Relaxed structures from a DFT study of an α-In2Se3-type monolayer of Ga2Se3; at +4% biaxial strain

They can include metastable forms, forms that only their symmetry keeps from distorting, and reference structures, such as a clean host or a free molecule. Many lattices were held, and may come from another functional.

A free-standing sheet (2 Ga and 3 Se atoms), relaxed in r2SCAN+rVV10:
5
Lattice="3.401 -1.9636 0 3.401 1.9636 0 0 0 21" pbc="T T F"
Se 5.442 0 7.588
Ga 0.907 0 8.738
Se 3.174 0 10.5
Ga 5.442 0 12.262
Se 0.907 0 13.412

A free-standing sheet (2 Ga and 3 Se atoms), relaxed in r2SCAN+rVV10:
5
Lattice="3.401 -1.9636 0 3.401 1.9636 0 0 0 21" pbc="T T F"
Se 6.788 0 7.384
Ga 2.253 0 8.45
Se 2.269 0 10.78
Ga 4.549 0 12.35
Se 0.013 0 13.535

A free-standing sheet (2 Ga and 3 Se atoms), relaxed in r2SCAN+rVV10:
5
Lattice="3.401 -1.9636 0 3.401 1.9636 0 0 0 21" pbc="T T F"
Se 2.721 0 7.424
Ga 4.988 0 8.49
Se 4.988 0 10.821
Ga 2.721 0 12.392
Se 0.453 0 13.575

A free-standing sheet (2 Ga and 3 Se atoms), relaxed in r2SCAN+rVV10:
5
Lattice="3.401 -1.9636 0 3.401 1.9636 0 0 0 21" pbc="T T F"
Se 2.72 -1.213 7.327
Ga 1.542 0.768 8.412
Se 2.517 0.379 10.5
Ga 5.094 -0.933 12.588
Se 3.998 1 13.673

A free-standing sheet (2 Ga and 3 Se atoms), relaxed in r2SCAN+rVV10 while held at one point of the path of reversal:
5
Lattice="3.401 -1.9636 0 3.401 1.9636 0 0 0 21" pbc="T T F"
Se 2.716 -1.235 7.333
Ga 1.536 0.737 8.419
Se 2.548 0.433 10.507
Ga 5.082 -0.936 12.592
Se 3.99 1.002 13.676

A free-standing sheet (2 Ga and 3 Se atoms), relaxed in r2SCAN:
5
Lattice="3.4164 -1.9724 0 3.4164 1.9724 0 0 0 21" pbc="T T F"
Se 5.466 0 7.587
Ga 0.911 0 8.733
Se 3.189 0 10.5
Ga 5.466 0 12.267
Se 0.911 0 13.413

A free-standing sheet (2 Ga and 3 Se atoms), relaxed in r2SCAN:
5
Lattice="3.4164 -1.9724 0 3.4164 1.9724 0 0 0 21" pbc="T T F"
Se 6.83 0 7.386
Ga 2.275 0 8.447
Se 2.278 0 10.781
Ga 4.558 0 12.352
Se 0.002 0 13.533

A free-standing sheet (2 Ga and 3 Se atoms), relaxed in r2SCAN:
5
Lattice="3.4164 -1.9724 0 3.4164 1.9724 0 0 0 21" pbc="T T F"
Se 2.733 0 7.426
Ga 5.011 0 8.486
Se 5.011 0 10.821
Ga 2.733 0 12.395
Se 0.456 0 13.573

A free-standing sheet (2 Ga and 3 Se atoms), relaxed in r2SCAN:
5
Lattice="3.4164 -1.9724 0 3.4164 1.9724 0 0 0 21" pbc="T T F"
Se 2.741 -1.211 7.323
Ga 1.558 0.777 8.401
Se 2.514 0.39 10.5
Ga 5.116 -0.949 12.599
Se 4.014 0.993 13.677

A free-standing sheet (2 Ga and 3 Se atoms), relaxed in r2SCAN while held at one point of the path of reversal:
5
Lattice="3.4164 -1.9724 0 3.4164 1.9724 0 0 0 21" pbc="T T F"
Se 2.749 -1.216 7.326
Ga 1.563 0.767 8.405
Se 2.542 0.445 10.507
Ga 5.092 -0.972 12.605
Se 3.996 0.975 13.683

A free-standing sheet (2 Ga and 3 Se atoms), relaxed in PBEsol:
5
Lattice="3.3963 -1.9609 0 3.3963 1.9609 0 0 0 21" pbc="T T F"
Se 5.434 0 7.601
Ga 0.906 0 8.758
Se 3.17 0 10.5
Ga 5.434 0 12.242
Se 0.906 0 13.399

A free-standing sheet (2 Ga and 3 Se atoms), relaxed in PBEsol:
5
Lattice="3.3963 -1.9609 0 3.3963 1.9609 0 0 0 21" pbc="T T F"
Se 0 0 7.378
Ga 2.264 0 8.456
Se 2.264 0 10.797
Ga 4.529 0 12.338
Se 0.001 0 13.531

A free-standing sheet (2 Ga and 3 Se atoms), relaxed in PBEsol:
5
Lattice="3.3963 -1.9609 0 3.3963 1.9609 0 0 0 21" pbc="T T F"
Se 2.717 0 7.424
Ga 4.981 0 8.501
Se 4.981 0 10.843
Ga 2.717 0 12.385
Se 0.453 0 13.574

A free-standing sheet (2 Ga and 3 Se atoms), relaxed in PBEsol:
5
Lattice="3.3963 -1.9609 0 3.3963 1.9609 0 0 0 21" pbc="T T F"
Se 2.7 -1.221 7.337
Ga 1.521 0.757 8.432
Se 2.549 0.359 10.5
Ga 5.086 -0.911 12.568
Se 3.993 1.017 13.663

A free-standing sheet (2 Ga and 3 Se atoms), relaxed in PBEsol while held at one point of the path of reversal:
5
Lattice="3.3963 -1.9609 0 3.3963 1.9609 0 0 0 21" pbc="T T F"
Se 2.7 -1.239 7.342
Ga 1.519 0.731 8.438
Se 2.581 0.417 10.507
Ga 5.069 -0.921 12.573
Se 3.981 1.012 13.666

A free-standing sheet (2 Ga and 3 Se atoms), relaxed in LDA:
5
Lattice="3.3645 -1.9425 0 3.3645 1.9425 0 0 0 21" pbc="T T F"
Se 5.383 0 7.624
Ga 0.897 0 8.774
Se 3.14 0 10.5
Ga 5.383 0 12.226
Se 0.897 0 13.376

A free-standing sheet (2 Ga and 3 Se atoms), relaxed in LDA:
5
Lattice="3.3645 -1.9425 0 3.3645 1.9425 0 0 0 21" pbc="T T F"
Se -0.001 0 7.402
Ga 2.243 0 8.471
Se 2.242 0 10.794
Ga 4.487 0 12.324
Se 0.001 0 13.51

A free-standing sheet (2 Ga and 3 Se atoms), relaxed in LDA:
5
Lattice="3.3645 -1.9425 0 3.3645 1.9425 0 0 0 21" pbc="T T F"
Se 2.692 0 7.447
Ga 4.935 0 8.514
Se 4.935 0 10.839
Ga 2.692 0 12.369
Se 0.449 0 13.551

A free-standing sheet (2 Ga and 3 Se atoms), relaxed in LDA:
5
Lattice="3.3645 -1.9425 0 3.3645 1.9425 0 0 0 21" pbc="T T F"
Se 2.665 -1.22 7.366
Ga 1.5 0.738 8.45
Se 2.532 0.351 10.5
Ga 5.045 -0.891 12.55
Se 3.959 1.022 13.634

A free-standing sheet (2 Ga and 3 Se atoms), relaxed in LDA while held at one point of the path of reversal:
5
Lattice="3.3645 -1.9425 0 3.3645 1.9425 0 0 0 21" pbc="T T F"
Se 2.664 -1.237 7.37
Ga 1.497 0.713 8.457
Se 2.563 0.406 10.507
Ga 5.028 -0.9 12.554
Se 3.948 1.017 13.637
